Relaxed structures from a DFT study of interstitial H near the interface of HfO2/SiO2 on Si0.5Ge0.5(001) strained to Si

They can include metastable forms and reference structures, such as a clean host or a free molecule. Learned potentials proposed many of the starting structures, and made any amorphous part.

A periodic cell (Ge40H5Hf33O130Si82, charge -1), relaxed in r2SCAN:
290
Lattice="10.8885 0 0 0 10.8885 0 1.0953 -0.3708 38.3968" pbc="T T T"
O 8.324 8.125 0.01
Si 4.034 3.883 0.147
Si 9.463 9.282 0.135
Si 2.005 7.073 0.234
Si 4.073 9.443 0.228
Si 1.612 1.747 0.262
Si 7.229 6.972 0.349
Si 7.488 1.808 0.428
Si 9.13 3.607 0.431
Si 0.236 8.128 1.395
Si 2.851 0.103 1.477
Si 5.655 2.79 1.503
Ge 5.629 8.235 1.544
Si 8.464 0.038 1.577
Si 3.024 5.493 1.583
Ge 0.086 2.791 1.678
Si 8.342 5.416 1.667
Si 4.271 1.428 2.863
Si 9.821 6.802 2.885
Ge 1.543 9.533 2.866
Ge 6.937 4.108 3.047
Ge 1.551 4.199 2.991
Ge 4.323 6.849 3.029
Ge 7.027 9.6 2.981
Ge 9.748 1.319 3.111
Si 5.569 0.062 4.325
Si 2.929 2.745 4.296
Si 8.44 8.143 4.264
Si 2.912 8.233 4.343
Si 8.351 2.747 4.418
Si 0.171 5.504 4.409
Ge 5.641 5.491 4.495
Ge 0.26 10.838 4.456
Si 4.237 9.6 5.714
Ge 1.621 1.41 5.811
Ge 6.987 1.353 5.764
Ge 4.2 4.09 5.804
Si 9.722 4.1 5.799
Ge 1.583 6.847 5.769
Ge 7.137 6.841 5.776
Ge 9.674 9.498 5.794
Si 6.325 8.933 6.461
Si 2.941 -0.003 7.197
Si 8.364 0.026 7.181
Ge 5.625 2.732 7.186
Si 11.073 2.746 7.19
Si 8.387 5.427 7.217
Si 2.908 5.493 7.204
Ge 11.076 8.161 7.217
H 5.155 7.581 8.015
Ge 4.268 1.366 8.627
Si 9.722 1.378 8.566
Ge 1.563 4.108 8.58
Ge 6.99 4.096 8.629
Ge 1.567 9.541 8.625
Ge 7.061 9.558 8.626
Si 4.194 6.702 8.748
Ge 9.696 6.798 8.653
Ge 5.667 0.007 10.044
Si 11 -0.021 9.973
Si 8.352 2.681 9.98
Si 2.945 2.785 10.002
Si 2.902 8.152 10.043
Si 5.585 5.376 10.078
Ge 11.075 5.427 10.066
Si 8.351 8.175 10.056
Ge 1.55 1.348 11.254
Ge 9.618 4.056 11.421
Ge 6.967 6.783 11.415
Ge 4.295 9.503 11.429
Ge 7.031 1.374 11.508
Si 4.288 4.057 11.504
Ge 1.555 6.835 11.476
Si 9.68 9.526 11.457
Si 2.926 0.072 12.673
Ge 11.044 2.625 12.714
Si 8.302 5.45 12.842
Si 2.964 5.487 12.844
Si 11.036 8.182 12.843
Si 8.331 -0.065 12.925
Si 5.625 2.708 12.921
Ge 5.665 8.157 12.928
Ge 1.542 4.052 14.04
Ge 1.615 9.594 14.068
Si 4.245 1.284 14.197
Si 9.682 6.804 14.198
Ge 9.742 1.273 14.27
Ge 6.966 4.106 14.338
Ge 4.201 6.857 14.392
Ge 7.027 9.51 14.495
Si 2.634 2.49 15.392
Si 10.894 5.204 15.373
Si 0.541 0.181 15.538
Si 8.704 2.966 15.51
Si 3.262 8.765 15.553
Si 5.05 10.408 15.552
Si 5.84 5.757 15.667
Si 8.244 7.818 15.785
O 1.558 1.391 15.964
O 9.816 4.091 15.993
O 7.037 6.772 16.125
H 0.76 5.849 16.471
O 3.098 3.288 16.74
H 5.287 -0.008 16.948
O 8.164 2.205 16.856
O 2.492 8.66 17.037
O 11.203 10.262 16.957
O 5.119 5.393 17.086
O 8.939 8.056 17.273
Si 1.291 9.352 17.895
Si 2.612 3.352 18.278
O 6.49 3.548 18.294
O 10.045 5.889 18.347
Si 7.874 2.712 18.357
O 1.088 3.951 18.399
Si 5.316 4.64 18.484
Si 9.803 7.482 18.524
O 11.238 8.225 18.579
O 2.698 1.87 18.901
O 9.249 3.446 18.855
O 3.831 4.185 18.989
Si 10.528 4.469 18.979
O 1.973 10.23 19.078
O 7.476 1.482 19.303
O 5.933 5.585 19.652
Si 2.087 0.749 19.869
O 9.015 7.731 19.959
O 0.59 1.286 20.237
O 6.692 10.063 20.324
Si 7.557 0.538 20.592
O 10.764 4.717 20.554
O 9.152 0.25 20.785
Si 6.405 5.185 21.149
O 2.955 0.587 21.221
Si 10.412 1.033 21.395
O 7.853 4.533 21.411
Si 9.22 7.987 21.55
Hf 6.023 8.793 21.65
O 5.311 4.147 21.787
O 6.406 6.657 21.857
O 10.392 8.948 21.914
O 7.099 1.208 21.983
O 3.28 5.756 21.999
O 10.05 2.415 22.244
Hf 9.745 4.464 22.154
O 4.168 8.231 22.214
O 9.349 6.578 22.409
O 7.884 8.567 22.389
O 2.869 3.144 22.511
Si 3.912 4.363 22.532
O 1.571 7.69 22.486
O 11.065 0.278 22.676
Si 3.036 7.183 22.703
O 5.417 10.275 22.911
Hf 3.169 1.033 23.129
O 11.315 4.814 23.478
Hf 0.713 9.231 23.455
O 2.605 9.951 23.624
Hf 7.611 6.637 23.666
Hf 6.601 0.849 23.869
O 4.927 1.961 23.916
O 1.609 1.811 24.072
O 6.494 5.01 24.149
O 3.862 4.601 24.188
Hf 10.455 1.537 24.296
O 8.429 1.98 24.341
O 8.883 4.867 24.285
O 3.371 7.208 24.378
O 5.905 7.619 24.371
Hf 1.866 3.826 24.506
Hf 4.461 9.193 24.457
O 11.486 7.828 24.992
Hf 10.454 6.032 25.065
O 8.757 7.458 25.118
O 10.653 10.596 25.066
O 6.241 10.149 25.226
Hf 7.526 3.608 25.341
Hf 5.065 5.926 25.313
O 3.739 0.339 25.384
O 11.02 3.075 25.591
O 1.404 5.481 25.798
O 6.603 1.672 25.879
Hf 4.566 2.201 26.052
O 2.74 3.009 26.23
O 5.612 4.013 26.258
Hf 2.18 7.318 26.34
O 3.739 8.774 26.361
O 6.725 6.274 26.648
O 3.785 6.026 26.835
O 9.815 5.998 26.939
O 8.621 9.773 26.854
Hf 6.836 -0.242 27.091
Hf 8.322 7.59 27.113
Hf 10.541 10.417 27.122
O 1.475 0.774 27.171
O 8.022 3.761 27.23
O 1.304 9.12 27.196
Hf 3.04 10.475 27.233
O 9.945 1.452 27.358
Hf 0.963 2.714 27.49
O 4.715 0.887 27.677
O 6.514 8.815 27.881
Hf 6.535 4.917 28.218
O 9.997 7.953 28.344
O 1.974 6.909 28.399
O 7.291 1.137 28.52
O 10.414 3.916 28.525
O 2.265 3.795 28.643
Hf 8.902 2.498 28.705
O 4.93 3.669 28.774
Hf 3.404 5.473 28.822
O 8.046 6.178 28.872
Hf 9.979 5.856 29.081
O 5.251 6.387 29.172
O 2.792 9.729 29.194
O 10.642 10.337 29.202
Hf 0.857 8.514 29.308
Hf 5.624 1.885 29.534
O 0.95 1.869 29.663
O 7.326 3.477 29.726
Hf 5.788 8.328 29.714
O 5.439 10.491 29.984
O 3.752 1.512 30.212
O 11.095 6.937 30.433
Hf 2.379 2.973 30.526
O 9.307 1.889 30.595
O 2.934 5.112 30.704
O 7.405 8.202 30.687
Hf 3.636 10.37 30.846
Hf 10.924 0.494 30.913
O 9.56 4.678 31.049
O 4.422 8.473 31.201
O 0.935 9.364 31.213
O 5.867 2.521 31.555
Hf 7.951 3.254 31.723
O 1.968 0.862 31.917
O 1.072 3.692 31.966
Si 10.595 4.509 32.272
Si 7.733 8.403 32.258
O 3.516 3.379 32.394
O 7.094 4.939 32.389
O 9.194 7.841 32.516
Hf 11.187 7.873 32.477
O 9.898 0.1 32.596
O 2.415 7.214 32.574
O 7.485 9.953 32.619
Si 4.851 2.606 32.836
Hf 2.532 5.187 32.788
O 7.816 1.703 32.928
O 11.255 5.815 32.94
O 3.231 9.84 33.008
O 6.519 7.594 33.072
Si 8.421 0.249 33.239
O 4.286 1.113 33.183
Si 2.77 0.479 33.309
O 4.745 5.947 33.259
Hf 4.076 7.953 33.282
O 9.767 3.587 33.359
Si 6.395 5.941 33.415
O 5.463 3.325 34.16
O 11.211 8.731 34.253
O 1.943 0.779 34.621
O 2.458 5.211 34.739
O 7.206 5.844 34.822
O 8.264 0.071 34.856
Si 9.995 3.436 35.032
O 3.431 7.625 35.125
O 11.523 2.881 35.351
O 8.792 2.514 35.546
O 9.277 7.473 35.545
O 3.499 2.552 35.61
O 9.663 4.923 35.552
Si 5.126 2.814 35.698
Si 10.77 8.152 35.694
O 6.205 1.579 35.827
Si 1.973 1.961 35.75
Si 8.512 6.062 35.787
Si 2.46 6.462 35.768
Si 7.817 1.247 35.877
O 11.84 6.987 36.035
O 5.454 3.83 36.924
O 10.833 9.235 36.924
O 1.887 1.268 37.204
O 2.899 5.896 37.218
O 7.911 5.967 37.285
O 8.169 0.783 37.365
H 5.785 9.628 37.388
H 10.692 3.639 37.484
O 4.079 7.933 38.167
O 3.945 2.395 38.346

A periodic cell (Ge40H5Hf33O130Si82, net moment 1 μB), relaxed in r2SCAN:
290
Lattice="10.8885 0 0 0 10.8885 0 1.0953 -0.3708 38.3968" pbc="T T T"
O 8.293 8.106 0.04
Si 9.447 9.249 0.133
Si 4.022 3.833 0.158
Si 1.953 7.014 0.231
Si 4.02 9.396 0.2
Si 1.577 1.717 0.254
Si 7.185 6.954 0.327
Si 7.473 1.782 0.419
Si 9.102 3.59 0.421
Si 0.187 8.078 1.424
Si 2.811 0.048 1.451
Si 5.632 2.718 1.533
Ge 5.589 8.213 1.528
Si 8.464 0.02 1.568
Si 8.267 5.383 1.645
Si 3.011 5.458 1.573
Ge 0.055 2.772 1.664
Si 4.239 1.317 2.863
Si 9.713 6.761 2.895
Ge 1.528 9.491 2.868
Ge 7.005 9.582 2.947
Ge 1.535 4.166 2.969
Ge 4.304 6.819 3.016
Ge 9.737 1.299 3.106
Ge 6.91 4.068 3.055
Si 2.897 2.665 4.246
Si 5.569 0.004 4.344
Si 8.373 8.145 4.295
Si 2.917 8.207 4.344
Si 8.342 2.719 4.415
Si 10.998 5.463 4.358
Ge 0.247 10.814 4.442
Ge 5.619 5.472 4.491
Ge 4.186 3.989 5.706
Ge 1.486 6.845 5.677
Ge 6.968 1.347 5.765
Ge 1.605 1.383 5.801
Si 9.708 4.078 5.79
Ge 7.056 6.855 5.833
Si 4.263 9.531 5.782
Ge 9.671 9.485 5.793
Si 2.663 5.261 6.919
Si 2.955 0.012 7.197
Si 8.371 0.035 7.17
Ge 5.61 2.736 7.192
Si 11.044 2.705 7.185
Si 8.398 5.442 7.203
Si 5.669 8.242 7.202
Ge 11.079 8.154 7.223
H 3.637 6.147 7.819
Ge 4.272 1.379 8.64
Si 9.703 1.361 8.583
Ge 1.52 4.07 8.588
Ge 6.998 4.117 8.61
Ge 1.582 9.554 8.613
Ge 7.059 9.573 8.6
Ge 9.701 6.805 8.656
Si 4.548 7.075 8.89
Si 11.028 -0.006 9.979
Si 8.358 2.713 9.982
Si 2.975 2.827 10
Si 8.383 8.214 10.05
Ge 5.697 0.045 10.05
Si 5.684 5.464 10.084
Ge 11.102 5.459 10.065
Si 2.964 8.252 10.066
Ge 1.576 1.392 11.251
Ge 9.646 4.089 11.422
Ge 1.612 6.867 11.449
Ge 7.055 1.413 11.518
Si 4.323 4.131 11.472
Ge 7.047 6.827 11.457
Ge 4.327 9.583 11.473
Si 9.714 9.555 11.464
Si 2.957 0.153 12.699
Ge 11.065 2.656 12.713
Si 2.997 5.526 12.841
Si 11.087 8.208 12.832
Si 8.359 -0.033 12.929
Si 5.652 2.771 12.909
Si 8.374 5.49 12.878
Ge 5.695 8.192 12.932
Ge 1.571 4.085 14.026
Ge 1.649 9.639 14.055
Si 4.282 1.355 14.214
Si 9.752 6.844 14.225
Ge 9.769 1.306 14.27
Ge 7.003 4.145 14.34
Ge 4.23 6.896 14.394
Ge 7.055 9.543 14.498
Si 2.657 2.536 15.4
Si 10.946 5.23 15.394
Si 0.568 0.211 15.534
Si 8.733 2.996 15.518
Si 3.288 8.808 15.549
Si 5.08 10.455 15.549
Si 5.865 5.79 15.671
Si 8.28 7.854 15.792
O 1.587 1.42 15.946
O 9.854 4.117 15.983
O 7.072 6.803 16.101
H 0.832 5.842 16.494
O 3.093 3.343 16.743
H 5.324 0.032 16.945
O 8.192 2.226 16.852
O 11.224 10.287 16.942
O 2.51 8.69 17.019
O 5.142 5.433 17.084
O 8.959 8.094 17.276
Si 1.311 9.38 17.891
Si 2.619 3.389 18.29
O 6.497 3.566 18.256
O 10.062 5.918 18.33
Si 7.883 2.735 18.356
O 1.094 3.981 18.407
Si 5.334 4.664 18.481
Si 9.822 7.509 18.531
O 11.259 8.252 18.569
O 9.254 3.481 18.844
O 2.71 1.901 18.894
O 3.846 4.22 18.983
Si 10.533 4.502 18.985
O 1.999 10.263 19.058
O 7.479 1.508 19.301
O 5.963 5.595 19.646
Si 2.104 0.776 19.867
O 9.031 7.75 19.957
O 0.603 1.302 20.228
O 6.701 10.079 20.314
Si 7.566 0.553 20.587
O 10.762 4.753 20.556
O 9.164 0.269 20.766
O 2.973 0.605 21.212
Si 6.415 5.198 21.152
Si 10.423 1.047 21.387
O 7.861 4.539 21.411
Si 9.227 8.002 21.553
Hf 6.03 8.81 21.645
O 5.315 4.16 21.777
O 6.414 6.671 21.853
O 10.399 8.962 21.91
O 7.112 1.217 21.98
O 3.285 5.766 21.992
O 10.06 2.429 22.233
Hf 9.749 4.476 22.161
O 4.177 8.24 22.21
O 9.351 6.591 22.407
O 7.889 8.584 22.385
O 2.876 3.153 22.505
Si 3.917 4.374 22.527
O 1.579 7.703 22.478
O 11.074 0.29 22.666
Si 3.043 7.193 22.698
O 5.421 10.287 22.906
Hf 3.178 1.044 23.127
O 11.322 4.826 23.476
Hf 0.721 9.241 23.451
O 2.612 9.963 23.616
Hf 7.614 6.649 23.667
Hf 6.607 0.858 23.867
O 4.933 1.97 23.916
O 1.616 1.82 24.067
O 6.5 5.019 24.146
O 3.867 4.611 24.183
Hf 10.461 1.546 24.289
O 8.436 1.991 24.335
O 8.889 4.875 24.279
O 3.376 7.216 24.373
O 5.91 7.628 24.372
Hf 1.873 3.835 24.504
Hf 4.466 9.202 24.454
O 11.492 7.834 24.986
Hf 10.459 6.039 25.065
O 8.763 7.463 25.119
O 10.659 10.604 25.059
O 6.248 10.155 25.22
Hf 7.531 3.615 25.339
Hf 5.069 5.933 25.311
O 3.744 0.345 25.383
O 11.024 3.082 25.586
O 1.408 5.486 25.798
O 6.61 1.678 25.877
Hf 4.572 2.207 26.054
O 2.745 3.015 26.227
O 5.616 4.019 26.255
Hf 2.185 7.324 26.336
O 3.743 8.78 26.357
O 6.729 6.275 26.648
O 3.788 6.031 26.833
O 9.816 5.997 26.937
O 8.627 9.773 26.852
Hf 6.843 -0.243 27.086
Hf 8.324 7.59 27.114
Hf 10.547 10.422 27.113
O 1.479 0.778 27.169
O 8.024 3.76 27.231
O 1.306 9.122 27.193
Hf 3.044 10.479 27.23
O 9.948 1.455 27.354
Hf 0.963 2.717 27.482
O 4.719 0.888 27.678
O 6.518 8.815 27.88
Hf 6.535 4.916 28.215
O 9.997 7.946 28.348
O 1.972 6.907 28.396
O 7.293 1.132 28.519
O 10.415 3.914 28.527
O 2.264 3.792 28.641
Hf 8.902 2.495 28.701
O 4.929 3.664 28.77
Hf 3.402 5.472 28.814
O 8.047 6.173 28.874
Hf 9.978 5.853 29.077
O 5.248 6.385 29.171
O 2.793 9.724 29.191
O 10.643 10.335 29.196
Hf 0.857 8.512 29.302
Hf 5.623 1.88 29.528
O 0.947 1.866 29.665
O 7.321 3.468 29.725
Hf 5.786 8.325 29.71
O 5.435 10.482 29.982
O 3.752 1.506 30.215
O 11.093 6.934 30.437
Hf 2.379 2.967 30.52
O 9.302 1.882 30.595
O 2.931 5.11 30.7
O 7.403 8.197 30.685
Hf 3.633 10.362 30.841
Hf 10.921 0.489 30.906
O 9.555 4.668 31.055
O 4.422 8.466 31.208
O 0.936 9.36 31.21
O 5.869 2.505 31.56
Hf 7.949 3.242 31.715
O 1.968 0.855 31.917
O 1.072 3.688 31.966
Si 10.593 4.502 32.273
Si 7.727 8.399 32.255
O 3.517 3.375 32.391
O 7.087 4.927 32.383
O 9.187 7.838 32.524
Hf 11.18 7.867 32.464
O 9.898 0.088 32.593
O 2.408 7.211 32.579
O 7.477 9.948 32.622
Si 4.849 2.599 32.834
Hf 2.529 5.182 32.773
O 7.821 1.7 32.944
O 11.249 5.81 32.942
O 3.23 9.834 33.018
O 6.513 7.588 33.069
Si 8.423 0.24 33.234
O 4.28 1.112 33.201
Si 2.766 0.472 33.306
O 4.737 5.939 33.252
Hf 4.069 7.947 33.279
O 9.771 3.579 33.367
Si 6.386 5.934 33.399
O 5.452 3.317 34.169
O 11.21 8.718 34.255
O 1.934 0.773 34.619
O 2.451 5.183 34.733
O 7.196 5.831 34.811
O 8.274 0.055 34.857
Si 9.989 3.426 35.031
O 3.431 7.596 35.136
O 11.515 2.874 35.372
O 3.494 2.533 35.642
O 8.792 2.501 35.564
O 9.651 4.907 35.566
O 9.27 7.46 35.556
Si 1.963 1.949 35.745
Si 5.121 2.789 35.694
Si 10.768 8.129 35.684
O 6.201 1.555 35.823
Si 8.499 6.05 35.769
Si 2.451 6.433 35.756
Si 7.814 1.231 35.864
O 11.834 6.966 36.041
O 10.825 9.202 36.936
O 5.454 3.778 36.951
O 1.868 1.244 37.201
O 2.862 5.846 37.218
O 7.878 5.962 37.267
O 8.145 0.763 37.365
H 5.728 9.565 37.354
H 10.678 3.63 37.484
O 4.01 7.89 38.185
O 3.926 2.354 38.392

A periodic cell (Ge40H5Hf33O130Si82, charge +1), relaxed in r2SCAN:
290
Lattice="10.8885 0 0 0 10.8885 0 1.0953 -0.3708 38.3968" pbc="T T T"
O 2.862 2.752 0.021
Si 4.044 3.872 0.145
O 8.328 8.137 0.071
Si 9.479 9.284 0.121
Si 1.994 7.062 0.217
Si 4.059 9.45 0.212
Si 1.605 1.746 0.259
Si 7.23 6.973 0.334
Si 7.502 1.821 0.407
Si 9.136 3.63 0.424
Si 0.232 8.12 1.408
Si 2.847 0.099 1.481
Si 5.666 2.774 1.522
Ge 5.621 8.236 1.518
Si 8.498 0.061 1.552
Si 3.033 5.494 1.566
Ge 0.085 2.805 1.67
Si 8.323 5.419 1.673
Si 4.269 1.406 2.878
Si 9.802 6.797 2.9
Ge 1.555 9.524 2.872
Ge 7.037 9.616 2.918
Ge 1.564 4.202 2.974
Ge 4.33 6.849 3.006
Ge 9.763 1.329 3.102
Ge 6.942 4.101 3.061
Si 8.443 8.193 4.239
Si 5.611 0.065 4.302
Si 2.928 2.748 4.294
Si 2.933 8.219 4.337
Ge 0.275 -0.04 4.439
Si 8.37 2.747 4.412
Si 0.18 5.497 4.401
Ge 5.632 5.497 4.485
Ge 7.148 6.866 5.746
Si 4.26 9.617 5.711
Ge 1.627 1.414 5.802
Ge 6.993 1.372 5.756
Ge 4.209 4.082 5.797
Si 9.729 4.106 5.792
Ge 1.571 6.86 5.756
Ge 9.697 9.511 5.78
Si 5.867 8.444 6.959
Si 2.958 0.026 7.203
Si 8.388 0.05 7.158
Ge 5.622 2.73 7.191
Si 11.057 2.724 7.182
Si 2.845 5.442 7.17
Si 8.403 5.456 7.207
Ge 11.073 8.163 7.216
H 5.026 7.436 7.883
Ge 4.269 1.385 8.642
Si 9.71 1.372 8.582
Ge 1.53 4.081 8.605
Ge 6.997 4.111 8.602
Ge 1.566 9.559 8.602
Ge 7.082 9.601 8.626
Ge 9.706 6.804 8.656
Si 4.038 6.574 8.819
Si 11.003 -0.023 9.979
Si 8.34 2.698 9.982
Si 2.94 2.79 10.019
Si 2.89 8.192 10.047
Si 8.365 8.182 10.049
Ge 5.665 0.031 10.054
Si 5.607 5.377 10.08
Ge 11.065 5.428 10.08
Ge 1.542 1.357 11.262
Ge 9.615 4.056 11.433
Ge 6.966 6.81 11.417
Ge 4.312 9.508 11.439
Ge 7.036 1.388 11.518
Si 4.282 4.065 11.513
Ge 1.558 6.832 11.476
Si 9.683 9.535 11.463
Si 2.925 0.077 12.669
Ge 11.041 2.63 12.729
Si 8.295 5.456 12.842
Si 11.038 8.184 12.842
Si 8.334 -0.057 12.931
Si 5.624 2.717 12.928
Si 2.967 5.497 12.854
Ge 5.666 8.162 12.944
Ge 1.542 4.062 14.042
Ge 1.616 9.6 14.059
Si 4.239 1.29 14.195
Si 9.682 6.809 14.193
Ge 9.739 1.276 14.277
Ge 6.962 4.114 14.344
Ge 4.198 6.866 14.401
Ge 7.03 9.519 14.502
Si 2.633 2.501 15.4
Si 10.895 5.214 15.378
Si 0.538 0.178 15.539
Si 8.699 2.965 15.522
Si 3.256 8.775 15.558
Si 5.048 10.419 15.553
Si 5.83 5.761 15.682
Si 8.253 7.824 15.795
O 1.555 1.391 15.932
O 9.815 4.095 15.964
O 7.038 6.779 16.086
H 0.766 5.869 16.463
O 3.09 3.3 16.733
O 8.165 2.193 16.849
H 5.295 0.01 16.942
O 11.201 10.252 16.939
O 2.485 8.664 17.021
O 5.106 5.418 17.088
O 8.946 8.057 17.263
Si 1.288 9.355 17.904
O 6.492 3.565 18.224
Si 2.605 3.357 18.286
O 10.044 5.888 18.32
Si 7.866 2.717 18.358
O 1.083 3.962 18.378
Si 5.319 4.644 18.488
Si 9.802 7.476 18.535
O 11.239 8.219 18.562
O 9.248 3.451 18.822
O 2.689 1.868 18.878
O 3.833 4.186 18.976
Si 10.524 4.474 18.983
O 1.976 10.241 19.06
O 7.443 1.502 19.303
O 5.949 5.577 19.644
Si 2.088 0.756 19.875
O 9.011 7.73 19.95
O 0.591 1.288 20.228
O 6.686 10.067 20.312
O 10.759 4.725 20.547
Si 7.549 0.542 20.59
O 9.15 0.267 20.747
O 2.964 0.59 21.211
Si 6.414 5.189 21.154
Si 10.405 1.038 21.387
O 7.86 4.527 21.393
Si 9.221 7.993 21.549
Hf 6.022 8.804 21.656
O 5.315 4.151 21.778
O 6.416 6.664 21.846
O 10.403 8.949 21.884
O 7.104 1.206 21.983
O 3.285 5.756 21.99
O 10.048 2.421 22.229
Hf 9.744 4.467 22.164
O 4.169 8.231 22.197
O 9.345 6.582 22.398
O 7.89 8.58 22.383
O 2.878 3.143 22.503
Si 3.916 4.365 22.529
O 1.574 7.691 22.475
O 11.047 0.276 22.666
Si 3.039 7.184 22.695
O 5.409 10.285 22.91
Hf 3.177 1.036 23.131
Hf 0.714 9.23 23.444
O 11.319 4.818 23.47
O 2.603 9.954 23.613
Hf 7.613 6.648 23.668
Hf 6.603 0.852 23.874
O 4.931 1.966 23.918
O 1.608 1.812 24.058
O 6.498 5.017 24.144
O 3.865 4.604 24.183
Hf 10.455 1.537 24.292
O 8.431 1.986 24.335
O 8.887 4.869 24.273
O 3.374 7.212 24.37
O 5.906 7.627 24.361
Hf 1.869 3.828 24.501
Hf 4.458 9.198 24.457
O 11.489 7.827 24.982
Hf 10.458 6.032 25.064
O 8.764 7.46 25.116
O 10.659 10.598 25.061
O 6.241 10.151 25.224
Hf 7.528 3.611 25.338
Hf 5.066 5.931 25.308
O 3.737 0.341 25.378
O 11.022 3.078 25.584
O 1.407 5.481 25.794
O 6.607 1.675 25.88
Hf 4.569 2.206 26.053
O 2.74 3.01 26.225
O 5.614 4.018 26.254
Hf 2.18 7.32 26.334
O 3.739 8.775 26.357
O 6.728 6.275 26.644
O 3.786 6.029 26.833
O 8.625 9.772 26.849
O 9.816 5.995 26.936
Hf 6.84 -0.245 27.089
Hf 8.324 7.59 27.111
Hf 10.544 10.421 27.114
O 1.477 0.777 27.174
O 8.022 3.759 27.23
O 1.303 9.121 27.192
Hf 3.041 10.477 27.227
O 9.947 1.455 27.354
Hf 0.962 2.717 27.481
O 4.714 0.888 27.677
O 6.522 8.811 27.882
Hf 6.534 4.918 28.214
O 9.998 7.947 28.345
O 1.965 6.902 28.395
O 7.291 1.133 28.52
O 10.414 3.914 28.529
O 2.266 3.791 28.643
Hf 8.901 2.496 28.699
O 4.93 3.663 28.771
Hf 3.402 5.474 28.813
O 8.047 6.174 28.873
Hf 9.979 5.856 29.074
O 5.249 6.385 29.172
O 2.793 9.72 29.187
O 10.643 10.336 29.199
Hf 0.859 8.514 29.299
Hf 5.623 1.881 29.526
O 0.95 1.867 29.672
O 7.322 3.471 29.727
Hf 5.796 8.323 29.711
O 5.433 10.477 29.978
O 3.756 1.505 30.224
O 11.091 6.941 30.442
Hf 2.384 2.968 30.521
O 9.301 1.883 30.598
O 2.934 5.115 30.704
O 7.411 8.204 30.694
Hf 3.63 10.359 30.836
Hf 10.924 0.492 30.907
O 9.56 4.668 31.061
O 4.428 8.465 31.209
O 0.949 9.364 31.21
O 5.877 2.506 31.562
Hf 7.953 3.244 31.712
O 1.973 0.86 31.927
O 1.082 3.693 31.971
Si 10.603 4.506 32.273
Si 7.736 8.409 32.262
O 3.526 3.383 32.395
O 7.104 4.929 32.404
O 9.196 7.85 32.538
Hf 11.188 7.869 32.455
O 9.906 0.094 32.601
O 2.418 7.215 32.582
O 7.483 9.957 32.634
Si 4.857 2.604 32.834
Hf 2.537 5.187 32.772
O 11.257 5.815 32.945
O 7.831 1.713 32.959
O 3.245 9.841 33.019
O 6.525 7.594 33.079
Si 8.432 0.25 33.239
O 4.288 1.125 33.223
Si 2.777 0.477 33.31
O 4.751 5.945 33.266
Hf 4.085 7.954 33.268
O 9.79 3.581 33.376
Si 6.4 5.941 33.411
O 5.464 3.328 34.169
O 11.233 8.718 34.255
O 1.954 0.778 34.633
O 2.457 5.198 34.741
O 7.212 5.845 34.83
O 8.287 0.068 34.867
Si 10.008 3.436 35.031
O 3.446 7.62 35.138
O 11.529 2.881 35.395
O 8.811 2.52 35.583
O 9.676 4.918 35.574
O 9.291 7.472 35.579
Si 1.98 1.958 35.749
O 3.509 2.549 35.663
Si 5.135 2.806 35.69
Si 2.472 6.456 35.749
Si 10.792 8.14 35.682
O 6.217 1.578 35.842
Si 8.523 6.059 35.773
Si 7.83 1.25 35.863
O 11.858 6.987 36.074
O 5.468 3.808 36.945
O 10.844 9.228 36.93
O 1.892 1.26 37.218
O 2.91 5.884 37.218
O 7.924 5.965 37.288
O 8.161 0.787 37.373
H 5.768 9.636 37.376
H 10.723 3.699 37.502
O 4.045 7.951 38.199
